Relaxed point defects in InGaAsP (R3m)

Each is one defect in a periodic cell, named by the atoms that it adds and removes. Nearby atoms may have rearranged, and its site needn't be the most stable one. Unless it was free, the lattice is the bulk crystal's, which may come from another functional.

One In vacancy (As16Ga16In15P16, net moment 1.5 μB), relaxed in r2SCAN:
63
Lattice="8.1862 -4.7263 -6.6853 0 9.4526 -6.6853 8.1862 4.7263 6.6853" pbc="T T T"
As 8.186 4.726 -10.757
Ga 8.186 -0.002 -9.965
Ga 6.141 3.546 -9.979
Ga 10.231 3.546 -9.979
Ga 4.091 7.09 -9.965
Ga 8.186 7.087 -9.979
Ga 12.281 7.09 -9.965
P 8.186 -0.01 -7.61
P 6.14 3.545 -7.603
P 10.232 3.545 -7.603
P 4.085 7.094 -7.61
P 8.186 7.089 -7.603
P 12.287 7.094 -7.61
In 8.186 2.352 -6.706
In 6.13 5.914 -6.706
In 10.243 5.914 -6.706
As 6.14 -1.185 -4.086
As 10.232 -1.185 -4.086
As 8.186 2.36 -4.06
As 2.044 5.91 -4.086
As 6.137 5.91 -4.06
As 10.236 5.91 -4.06
As 14.328 5.91 -4.086
As 4.09 9.454 -4.086
As 12.282 9.454 -4.086
As 4.076 2.353 -4.037
As 12.296 2.353 -4.037
As 8.186 9.472 -4.037
Ga 6.13 1.17 -3.269
Ga 10.242 1.17 -3.269
Ga 4.079 4.724 -3.269
Ga 8.186 4.726 -3.271
Ga 12.294 4.724 -3.269
Ga 6.135 8.285 -3.269
Ga 10.238 8.285 -3.269
Ga 2.01 1.161 -3.185
Ga 14.362 1.161 -3.185
Ga 8.186 11.857 -3.185
P 1.804 1.042 -0.854
P 14.568 1.042 -0.854
P 6.11 1.169 -0.912
P 10.262 1.169 -0.912
P 4.067 4.707 -0.912
P 8.186 4.726 -0.917
P 12.305 4.707 -0.912
P 6.144 8.303 -0.912
P 10.229 8.303 -0.912
P 8.186 12.095 -0.854
In 3.981 0.023 -0.053
In 12.392 0.023 -0.053
In 2.011 3.436 -0.053
In 14.362 3.436 -0.053
In 6.216 10.72 -0.053
In 10.156 10.72 -0.053
In 8.186 0.007 -0.004
In 6.131 3.54 -0.019
In 10.241 3.54 -0.019
In 4.099 7.086 -0.004
In 8.186 7.1 -0.019
In 12.273 7.086 -0.004
As 6.144 3.547 2.619
As 10.228 3.547 2.619
As 8.186 7.084 2.619
